Relaxed structures from a DFT study of a free-standing 1.04 nm thick (100) film of RuAl (Pm-3m); 7 atomic layers, both faces Al-terminated, with 5.6 H atoms/nm² adsorbed in an ordered layer on the top face

They can include metastable forms, forms that only their symmetry keeps from distorting, and reference structures, such as a clean host or a free molecule. Many lattices were held, and may come from another functional.

A film (8 Al, 1 H and 6 Ru atoms), relaxed in PBEsol:
15
Lattice="2.983 2.983 0 -2.983 2.983 0 0 0 23.9" pbc="T T F"
Al 1.423 1.497 7.612
Al 1.423 4.48 7.608
Ru -0.069 2.989 8.856
Ru 2.914 2.989 8.856
Al 1.423 1.497 10.413
Al 1.423 4.48 10.411
Ru -0.069 2.989 11.868
Ru 2.914 2.989 11.868
Al 1.423 4.48 13.336
Al 1.423 1.497 13.364
Ru -0.069 2.989 14.866
Ru 2.914 2.989 14.866
Al 1.423 4.48 16.131
Al 1.423 1.497 16.388
H 1.423 1.497 18.004

A film (8 Al, 1 H and 6 Ru atoms), relaxed in r2SCAN:
15
Lattice="2.983 2.983 0 -2.983 2.983 0 0 0 23.9" pbc="T T F"
Al 1.423 1.497 7.61
Al 1.423 4.48 7.607
Ru -0.069 2.989 8.84
Ru 2.914 2.989 8.84
Al 1.423 1.497 10.402
Al 1.423 4.48 10.401
Ru -0.069 2.989 11.869
Ru 2.914 2.989 11.869
Al 1.423 4.48 13.346
Al 1.423 1.497 13.377
Ru -0.069 2.989 14.878
Ru 2.914 2.989 14.878
Al 1.423 4.48 16.124
Al 1.423 1.497 16.402
H 1.423 1.497 18.005

A film (8 Al, 1 H and 6 Ru atoms), relaxed in PBEsol:
15
Lattice="2.983 2.983 0 -2.983 2.983 0 0 0 23.9" pbc="T T F"
Al -1.478 1.563 7.682
Al 1.505 1.563 7.682
Ru 0.013 0.071 8.924
Ru 0.013 3.054 8.932
Al -1.478 1.563 10.484
Al 1.505 1.563 10.484
Ru 0.013 0.071 11.965
Ru 0.013 3.054 11.974
Al -1.478 1.563 13.398
Al 1.505 1.563 13.398
Ru 0.013 0.071 14.975
Ru 0.013 3.054 15.04
Al -1.478 1.563 16.209
Al 1.505 1.563 16.209
H 0.013 0.071 16.661

A film (8 Al, 1 H and 6 Ru atoms), relaxed in r2SCAN:
15
Lattice="2.983 2.983 0 -2.983 2.983 0 0 0 23.9" pbc="T T F"
Al -1.478 1.563 7.688
Al 1.505 1.563 7.688
Ru 0.013 0.071 8.913
Ru 0.013 3.054 8.922
Al -1.478 1.563 10.482
Al 1.505 1.563 10.482
Ru 0.013 0.071 11.964
Ru 0.013 3.054 11.975
Al -1.478 1.563 13.395
Al 1.505 1.563 13.395
Ru 0.013 0.071 14.983
Ru 0.013 3.054 15.055
Al -1.478 1.563 16.204
Al 1.505 1.563 16.204
H 0.013 0.071 16.665
